Relaxed structures from a DFT study of interstitial F at the 1/2⟨111⟩ edge dislocation in Mo (Im-3m)

They can include metastable forms and reference structures, such as a clean host or a free molecule. Learned potentials proposed many of the starting structures, and made any amorphous part.

The defect in the dipole's cell (FMo609), relaxed in PBEsol with the first 430 atoms held:
610
Lattice="39.4671 0 0 0.48 30.9928 -2.5555 0 0 7.6665" pbc="T T T"
Mo 0.737 15.525 -1.279
Mo 19.166 15.548 -1.276
Mo 3.352 15.666 -1.283
Mo 16.553 15.688 -1.271
Mo 5.978 15.79 -1.285
Mo 13.926 15.808 -1.269
Mo 8.623 15.868 -1.281
Mo 11.278 15.875 -1.274
Mo 0.596 20.058 -1.292
Mo 3.249 20.169 -1.292
Mo 16.651 20.191 -1.264
Mo 5.921 20.255 -1.288
Mo 8.605 20.305 -1.281
Mo 11.294 20.31 -1.274
Mo 13.979 20.27 -1.267
Mo 39.84 24.508 -1.276
Mo 3.116 24.606 -1.279
Mo 16.776 24.633 -1.279
Mo 5.853 24.684 -1.278
Mo 8.585 24.732 -1.278
Mo 11.314 24.739 -1.277
Mo 14.043 24.704 -1.277
Mo 39.632 28.833 -1.274
Mo 2.982 28.958 -1.275
Mo 16.897 29.002 -1.282
Mo 5.782 29.067 -1.276
Mo 8.563 29.141 -1.276
Mo 14.105 29.103 -1.283
Mo 11.332 29.156 -1.281
Mo 7.921 9.15 -0.061
Mo 0.536 0.027 -0.001
Mo 17.433 0.123 -0.001
Mo 3.369 0.162 -0.002
Mo 6.193 0.287 -0.003
Mo 14.602 0.259 -0.001
Mo 8.998 0.365 -0.001
Mo 11.792 0.355 -0.001
Mo 26 4.092 0.002
Mo 31.499 4.063 -0.003
Mo 34.255 4.121 -0.004
Mo 23.237 4.174 0.003
Mo 37.024 4.211 -0.005
Mo 0.342 4.321 -0.009
Mo 20.457 4.281 0.006
Mo 3.151 4.448 -0.015
Mo 17.654 4.41 0.012
Mo 6.005 4.602 -0.018
Mo 14.806 4.567 0.015
Mo 11.882 4.737 0
Mo 8.942 4.756 -0.001
Mo 26.061 8.509 -0.007
Mo 28.769 8.474 -0.003
Mo 31.477 8.481 0.001
Mo 34.185 8.527 0.005
Mo 23.36 8.578 -0.009
Mo 36.887 8.604 0.007
Mo 20.668 8.673 -0.008
Mo 39.581 8.703 0.005
Mo 2.783 8.817 0
Mo 17.996 8.785 -0.003
Mo 15.368 8.926 0.015
Mo 5.402 8.957 -0.021
Mo 10.372 9.237 0.008
Mo 28.786 12.909 -0.006
Mo 31.459 12.915 0.003
Mo 26.12 12.958 -0.013
Mo 34.122 12.977 0.009
Mo 23.472 13.054 -0.015
Mo 36.768 13.08 0.011
Mo 20.845 13.179 -0.012
Mo 39.395 13.207 0.009
Mo 2.541 13.349 0.006
Mo 18.233 13.32 -0.008
Mo 5.145 13.5 0.004
Mo 15.631 13.474 -0.004
Mo 7.76 13.626 0.002
Mo 13.021 13.609 -0.001
Mo 10.391 13.67 0
Mo 39.271 17.75 -0.011
Mo 2.426 17.883 -0.013
Mo 18.353 17.864 0.012
Mo 5.066 17.995 -0.012
Mo 15.719 17.981 0.014
Mo 7.724 18.072 -0.007
Mo 10.396 18.096 0.002
Mo 13.065 18.064 0.01
Mo 2.286 22.367 -0.008
Mo 15.813 22.448 0.007
Mo 4.986 22.452 -0.007
Mo 7.693 22.509 -0.004
Mo 10.401 22.529 0.001
Mo 13.109 22.507 0.004
Mo 2.124 26.756 0.004
Mo 4.898 26.854 0.002
Mo 7.657 26.924 0.001
Mo 10.407 26.95 0
Mo 13.156 26.926 -0.003
Mo 15.914 26.857 -0.004
Mo 38.594 30.931 -0.001
Mo 12.836 9.119 0.058
Mo 4.847 6.682 1.25
Mo 7.726 6.818 1.226
Mo 36.157 2.006 1.274
Mo 38.969 2.127 1.272
Mo 19.421 2.17 1.283
Mo 2.33 2.26 1.269
Mo 16.58 2.319 1.285
Mo 5.179 2.408 1.269
Mo 8.033 2.543 1.271
Mo 13.721 2.477 1.281
Mo 10.875 2.571 1.279
Mo 25.12 6.316 1.276
Mo 27.85 6.268 1.276
Mo 30.578 6.262 1.276
Mo 33.309 6.298 1.277
Mo 22.385 6.396 1.278
Mo 36.044 6.367 1.277
Mo 19.643 6.496 1.283
Mo 38.785 6.46 1.275
Mo 2.066 6.567 1.267
Mo 16.886 6.612 1.296
Mo 14.068 6.742 1.31
Mo 11.056 6.852 1.3
Mo 27.882 10.699 1.27
Mo 30.571 10.69 1.277
Mo 33.258 10.725 1.284
Mo 22.534 10.842 1.262
Mo 25.2 10.752 1.264
Mo 35.934 10.801 1.29
Mo 38.594 10.906 1.29
Mo 1.764 11.03 1.288
Mo 19.887 10.957 1.265
Mo 17.268 11.093 1.27
Mo 4.369 11.178 1.281
Mo 14.681 11.264 1.281
Mo 6.945 11.353 1.271
Mo 12.107 11.42 1.286
Mo 9.524 11.462 1.274
Mo 35.846 15.293 1.283
Mo 38.463 15.43 1.279
Mo 20.036 15.499 1.276
Mo 1.608 15.573 1.275
Mo 17.425 15.642 1.284
Mo 4.225 15.71 1.271
Mo 6.857 15.822 1.271
Mo 14.804 15.772 1.287
Mo 9.509 15.879 1.276
Mo 12.163 15.86 1.284
Mo 1.477 20.097 1.264
Mo 4.138 20.201 1.263
Mo 14.872 20.248 1.29
Mo 17.538 20.157 1.291
Mo 6.814 20.276 1.27
Mo 9.502 20.311 1.276
Mo 12.19 20.302 1.284
Mo 1.288 24.542 1.279
Mo 4.029 24.635 1.277
Mo 17.689 24.604 1.276
Mo 6.765 24.704 1.276
Mo 9.495 24.739 1.278
Mo 12.223 24.732 1.278
Mo 14.953 24.684 1.278
Mo 1.106 28.876 1.282
Mo 3.917 28.997 1.28
Mo 17.833 28.961 1.272
Mo 6.712 29.097 1.28
Mo 12.255 29.145 1.275
Mo 15.033 29.074 1.272
Mo 9.486 29.154 1.278
Mo 37.95 4.246 2.55
Mo 1.275 4.361 2.545
Mo 4.096 4.495 2.539
Mo 6.971 4.659 2.537
Mo 26.964 8.493 2.55
Mo 21.564 8.639 2.547
Mo 24.26 8.552 2.547
Mo 6.254 9.014 2.521
Mo 8.748 9.203 2.507
Mo 27.007 12.936 2.544
Mo 24.353 13.019 2.54
Mo 21.718 13.135 2.542
Mo 19.102 13.271 2.546
Mo 37.531 17.654 2.547
Mo 0.676 17.796 2.544
Mo 3.303 17.923 2.542
Mo 5.95 18.025 2.544
Mo 0.491 22.3 2.548
Mo 3.185 22.398 2.547
Mo 5.887 22.475 2.549
Mo 1.48 0.072 2.554
Mo 18.378 0.075 2.554
Mo 4.312 0.206 2.554
Mo 15.544 0.216 2.554
Mo 7.13 0.321 2.553
Mo 12.727 0.331 2.556
Mo 9.93 0.373 2.554
Mo 24.16 4.143 2.558
Mo 26.917 4.074 2.557
Mo 29.666 4.051 2.554
Mo 32.417 4.078 2.552
Mo 35.176 4.148 2.552
Mo 21.386 4.243 2.561
Mo 18.592 4.365 2.566
Mo 15.761 4.51 2.57
Mo 12.871 4.684 2.567
Mo 9.923 4.78 2.555
Mo 29.671 8.472 2.554
Mo 32.38 8.492 2.558
Mo 35.087 8.55 2.561
Mo 37.787 8.635 2.562
Mo 1.008 8.739 2.56
Mo 18.882 8.746 2.551
Mo 3.665 8.86 2.552
Mo 16.235 8.876 2.562
Mo 13.665 9.045 2.599
Mo 11.18 9.222 2.593
Mo 29.677 12.905 2.552
Mo 32.348 12.93 2.561
Mo 35.006 13.008 2.566
Mo 37.646 13.12 2.566
Mo 0.801 13.253 2.564
Mo 3.409 13.399 2.561
Mo 16.498 13.422 2.551
Mo 6.015 13.547 2.559
Mo 13.892 13.569 2.553
Mo 8.635 13.652 2.557
Mo 11.269 13.661 2.556
Mo 19.227 17.82 2.566
Mo 16.6 17.945 2.569
Mo 13.952 18.041 2.567
Mo 8.614 18.086 2.55
Mo 11.287 18.092 2.56
Mo 16.712 22.421 2.562
Mo 8.596 22.52 2.553
Mo 11.304 22.526 2.557
Mo 14.012 22.491 2.56
Mo 39.732 26.682 2.562
Mo 3.05 26.791 2.558
Mo 16.837 26.826 2.55
Mo 5.819 26.882 2.557
Mo 8.574 26.938 2.556
Mo 11.323 26.948 2.554
Mo 14.074 26.907 2.552
Mo 39.539 30.976 2.555
Mo 37.092 2.045 3.829
Mo 20.364 2.124 3.837
Mo 0.443 2.17 3.827
Mo 3.277 2.308 3.824
Mo 17.53 2.267 3.84
Mo 14.674 2.425 3.839
Mo 6.132 2.458 3.825
Mo 8.98 2.568 3.826
Mo 11.822 2.555 3.837
Mo 26.031 6.296 3.831
Mo 28.759 6.262 3.831
Mo 31.488 6.269 3.831
Mo 34.22 6.318 3.832
Mo 23.297 6.366 3.832
Mo 36.957 6.397 3.832
Mo 0.233 6.494 3.828
Mo 20.558 6.461 3.835
Mo 2.987 6.605 3.816
Mo 17.809 6.572 3.845
Mo 5.788 6.724 3.801
Mo 8.73 6.847 3.791
Mo 26.093 10.73 3.821
Mo 28.778 10.691 3.827
Mo 31.467 10.697 3.834
Mo 34.152 10.747 3.842
Mo 23.421 10.809 3.817
Mo 36.823 10.834 3.845
Mo 20.767 10.916 3.819
Mo 39.476 10.945 3.845
Mo 18.138 11.045 3.824
Mo 2.636 11.076 3.842
Mo 5.231 11.236 3.833
Mo 15.54 11.203 3.832
Mo 7.805 11.399 3.826
Mo 12.967 11.376 3.841
Mo 10.387 11.468 3.835
Mo 36.719 15.337 3.837
Mo 20.905 15.451 3.829
Mo 39.334 15.478 3.833
Mo 2.48 15.62 3.828
Mo 18.296 15.595 3.837
Mo 15.679 15.732 3.841
Mo 5.101 15.752 3.825
Mo 7.739 15.848 3.828
Mo 13.045 15.837 3.841
Mo 10.394 15.881 3.835
Mo 39.184 20.016 3.82
Mo 2.362 20.134 3.819
Mo 18.423 20.121 3.846
Mo 5.028 20.23 3.821
Mo 15.762 20.221 3.846
Mo 7.709 20.293 3.827
Mo 10.398 20.313 3.834
Mo 13.085 20.288 3.841
Mo 2.202 24.575 3.833
Mo 4.942 24.661 3.832
Mo 7.675 24.72 3.832
Mo 10.405 24.741 3.833
Mo 13.133 24.72 3.833
Mo 15.864 24.66 3.832
Mo 38.689 28.789 3.839
Mo 2.045 28.918 3.836
Mo 18.771 28.919 3.827
Mo 4.851 29.034 3.835
Mo 15.964 29.04 3.828
Mo 7.638 29.122 3.835
Mo 13.179 29.128 3.829
Mo 10.409 29.159 3.832
Mo 15.018 6.695 3.86
Mo 12.106 6.833 3.881
Mo 19.324 0.027 5.11
Mo 2.425 0.117 5.11
Mo 5.254 0.248 5.109
Mo 16.488 0.17 5.109
Mo 8.065 0.348 5.109
Mo 13.663 0.298 5.111
Mo 10.86 0.369 5.109
Mo 25.081 4.116 5.113
Mo 27.834 4.061 5.111
Mo 30.582 4.054 5.108
Mo 33.335 4.097 5.107
Mo 22.313 4.207 5.115
Mo 36.099 4.179 5.106
Mo 19.526 4.322 5.119
Mo 38.878 4.283 5.103
Mo 2.211 4.403 5.099
Mo 5.047 4.546 5.093
Mo 16.71 4.458 5.126
Mo 13.843 4.626 5.127
Mo 7.948 4.712 5.099
Mo 10.895 4.772 5.108
Mo 25.16 8.528 5.103
Mo 27.866 8.482 5.106
Mo 30.574 8.474 5.11
Mo 33.283 8.508 5.114
Mo 22.462 8.607 5.102
Mo 35.988 8.576 5.117
Mo 19.774 8.708 5.104
Mo 38.685 8.668 5.117
Mo 1.898 8.776 5.114
Mo 17.114 8.829 5.112
Mo 4.54 8.907 5.101
Mo 14.512 8.981 5.139
Mo 7.095 9.082 5.061
Mo 9.574 9.234 5.087
Mo 27.895 12.919 5.101
Mo 30.568 12.907 5.111
Mo 25.235 12.986 5.096
Mo 33.236 12.951 5.118
Mo 35.888 13.042 5.121
Mo 22.594 13.093 5.096
Mo 19.972 13.224 5.099
Mo 38.521 13.163 5.121
Mo 1.672 13.3 5.119
Mo 4.277 13.45 5.115
Mo 17.365 13.37 5.104
Mo 14.762 13.523 5.107
Mo 6.886 13.59 5.114
Mo 12.146 13.64 5.111
Mo 9.513 13.667 5.112
Mo 38.4 17.703 5.101
Mo 1.55 17.84 5.099
Mo 17.478 17.906 5.124
Mo 4.184 17.96 5.098
Mo 14.837 18.013 5.123
Mo 6.836 18.051 5.101
Mo 9.504 18.094 5.109
Mo 12.177 18.081 5.118
Mo 1.388 22.334 5.103
Mo 4.085 22.426 5.103
Mo 17.611 22.392 5.118
Mo 6.79 22.494 5.105
Mo 9.499 22.527 5.11
Mo 12.207 22.519 5.113
Mo 14.913 22.471 5.117
Mo 1.196 26.72 5.116
Mo 3.974 26.824 5.113
Mo 17.761 26.792 5.105
Mo 6.739 26.905 5.112
Mo 9.491 26.947 5.111
Mo 12.239 26.94 5.108
Mo 14.993 26.884 5.107
Mo 37.65 30.886 5.111
Mo 12.011 9.179 5.168
Mo 6.746 6.771 6.35
Mo 35.223 1.969 6.385
Mo 21.304 2.08 6.392
Mo 38.03 2.085 6.383
Mo 1.385 2.214 6.382
Mo 18.477 2.218 6.394
Mo 4.227 2.357 6.38
Mo 15.628 2.372 6.396
Mo 7.084 2.505 6.384
Mo 12.77 2.521 6.391
Mo 9.927 2.575 6.386
Mo 24.209 6.34 6.387
Mo 26.94 6.28 6.386
Mo 29.668 6.26 6.387
Mo 32.398 6.281 6.387
Mo 35.132 6.341 6.387
Mo 21.472 6.427 6.389
Mo 37.871 6.428 6.387
Mo 1.149 6.53 6.381
Mo 18.727 6.533 6.397
Mo 3.913 6.644 6.367
Mo 15.956 6.653 6.412
Mo 13.098 6.794 6.433
Mo 9.837 6.851 6.375
Mo 26.987 10.712 6.378
Mo 29.674 10.688 6.385
Mo 32.363 10.709 6.392
Mo 24.31 10.779 6.374
Mo 35.044 10.772 6.399
Mo 21.649 10.878 6.373
Mo 37.71 10.868 6.401
Mo 0.888 10.987 6.401
Mo 19.011 11 6.377
Mo 3.505 11.125 6.396
Mo 16.403 11.146 6.383
Mo 6.089 11.297 6.385
Mo 13.826 11.325 6.396
Mo 8.665 11.438 6.381
Mo 11.248 11.452 6.396
Mo 34.971 15.251 6.394
Mo 21.775 15.403 6.383
Mo 37.592 15.383 6.391
Mo 29.682 19.51 -1.273
Mo 27.098 19.621 -1.286
Mo 32.269 19.601 -1.278
Mo 24.519 19.79 -1.267
Mo 34.844 19.772 -1.291
Mo 21.922 19.946 -1.262
Mo 37.439 19.924 -1.292
Mo 19.299 20.08 -1.263
Mo 25.009 24.302 -1.29
Mo 34.335 24.285 -1.259
Mo 22.239 24.427 -1.281
Mo 37.108 24.399 -1.272
Mo 19.509 24.539 -1.277
Mo 28.264 28.431 -1.294
Mo 31.117 28.43 -1.267
Mo 25.392 28.581 -1.283
Mo 33.96 28.564 -1.271
Mo 22.536 28.739 -1.281
Mo 36.809 28.707 -1.272
Mo 19.707 28.878 -1.284
Mo 31.553 24.117 -1.218
Mo 27.728 24.14 -1.145
Mo 28.751 4.052 -0.001
Mo 28.799 17.336 -0.004
Mo 31.436 17.343 -0.003
Mo 26.173 17.421 0.003
Mo 34.057 17.457 -0.007
Mo 23.567 17.568 0.004
Mo 36.662 17.603 -0.009
Mo 20.966 17.724 0.009
Mo 28.883 21.775 -0.031
Mo 31.325 21.79 0.025
Mo 26.379 21.947 -0.004
Mo 33.825 21.986 0.004
Mo 23.811 22.118 0.008
Mo 36.417 22.142 -0.009
Mo 21.175 22.249 0.011
Mo 39.07 22.26 -0.009
Mo 18.502 22.358 0.009
Mo 30.176 26.183 -0.016
Mo 27.164 26.33 -0.001
Mo 33.153 26.377 0.018
Mo 24.287 26.497 -0.009
Mo 36.003 26.522 0.011
Mo 21.468 26.641 -0.007
Mo 38.808 26.645 0.008
Mo 18.684 26.758 -0.005
Mo 30.144 30.621 -0.004
Mo 27.348 30.669 0
Mo 32.948 30.687 0
Mo 24.529 30.787 0
Mo 35.767 30.805 0
Mo 21.694 30.928 -0.001
Mo 30.586 1.846 1.276
Mo 25.041 1.927 1.28
Mo 27.819 1.854 1.28
Mo 33.361 1.907 1.275
Mo 22.241 2.04 1.281
Mo 27.91 15.136 1.271
Mo 30.563 15.121 1.276
Mo 25.267 15.224 1.266
Mo 33.215 15.18 1.283
Mo 22.645 15.354 1.271
Mo 30.544 19.535 1.279
Mo 27.951 19.572 1.271
Mo 33.131 19.642 1.273
Mo 25.375 19.72 1.279
Mo 35.707 19.823 1.265
Mo 22.79 19.896 1.291
Mo 20.177 20.038 1.293
Mo 38.311 19.97 1.262
Mo 28.935 24.143 1.261
Mo 32.46 24.175 1.29
Mo 25.92 24.252 1.297
Mo 35.269 24.321 1.288
Mo 23.155 24.387 1.269
Mo 38.021 24.436 1.28
Mo 20.413 24.503 1.279
Mo 29.203 28.423 1.268
Mo 26.344 28.53 1.277
Mo 32.044 28.46 1.279
Mo 34.915 28.613 1.283
Mo 23.484 28.69 1.272
Mo 20.647 28.834 1.273
Mo 37.753 28.75 1.283
Mo 32.314 17.373 2.549
Mo 27.21 21.858 2.519
Mo 37.299 22.184 2.546
Mo 31.184 26.232 2.526
Mo 28.175 26.284 2.521
Mo 25.233 26.455 2.547
Mo 22.402 26.595 2.549
Mo 19.61 26.721 2.549
Mo 29.681 17.328 2.552
Mo 27.047 17.38 2.553
Mo 24.434 17.517 2.559
Mo 34.929 17.5 2.55
Mo 21.834 17.674 2.563
Mo 29.671 21.765 2.55
Mo 32.153 21.844 2.571
Mo 34.682 22.042 2.554
Mo 24.671 22.056 2.558
Mo 22.057 22.211 2.566
Mo 19.396 22.324 2.565
Mo 34.114 26.426 2.565
Mo 36.944 26.563 2.565
Mo 28.287 30.639 2.554
Mo 31.077 30.637 2.551
Mo 25.472 30.74 2.557
Mo 33.882 30.721 2.554
Mo 36.711 30.848 2.556
Mo 22.64 30.879 2.557
Mo 26.802 24.149 3.732
Mo 28.743 1.844 3.833
Mo 25.972 1.894 3.836
Mo 31.508 1.859 3.831
Mo 34.292 1.938 3.831
Mo 23.178 1.998 3.836
Mo 28.794 15.121 3.827
Mo 31.449 15.132 3.835
Mo 26.144 15.187 3.823
Mo 34.094 15.212 3.839
Mo 23.517 15.308 3.824
Mo 28.812 19.527 3.821
Mo 31.404 19.562 3.833
Mo 26.226 19.653 3.828
Mo 33.982 19.712 3.828
Mo 23.652 19.843 3.845
Mo 36.57 19.876 3.819
Mo 21.052 19.995 3.849
Mo 30.793 24.008 3.762
Mo 33.449 24.234 3.85
Mo 24.074 24.346 3.828
Mo 36.195 24.361 3.845
Mo 21.327 24.467 3.833
Mo 38.932 24.473 3.835
Mo 18.596 24.572 3.834
Mo 30.15 28.409 3.837
Mo 27.298 28.473 3.826
Mo 33.001 28.505 3.836
Mo 24.437 28.636 3.832
Mo 35.862 28.66 3.839
Mo 21.591 28.786 3.828
F 28.819 24.212 4.689
Mo 27.922 17.349 5.108
Mo 30.559 17.329 5.108
Mo 33.185 17.413 5.104
Mo 25.305 17.469 5.115
Mo 22.702 17.623 5.118
Mo 35.795 17.553 5.104
Mo 20.096 17.771 5.121
Mo 28.014 21.738 5.101
Mo 30.494 21.709 5.112
Mo 32.973 21.935 5.121
Mo 25.525 21.998 5.107
Mo 35.544 22.095 5.106
Mo 22.936 22.165 5.122
Mo 38.181 22.221 5.103
Mo 20.286 22.287 5.122
Mo 29.27 26.29 5.138
Mo 32.191 26.312 5.125
Mo 26.208 26.382 5.089
Mo 23.342 26.55 5.102
Mo 35.062 26.479 5.126
Mo 37.876 26.607 5.121
Mo 20.538 26.682 5.106
Mo 29.216 30.625 5.108
Mo 26.414 30.698 5.112
Mo 32.006 30.652 5.109
Mo 23.585 30.833 5.111
Mo 34.823 30.761 5.109
Mo 20.748 30.975 5.111
Mo 29.664 1.841 6.388
Mo 26.897 1.87 6.391
Mo 32.435 1.883 6.386
Mo 24.111 1.962 6.392
Mo 29.678 15.116 6.386
Mo 27.026 15.159 6.38
Mo 32.334 15.152 6.392
Mo 24.39 15.262 6.379
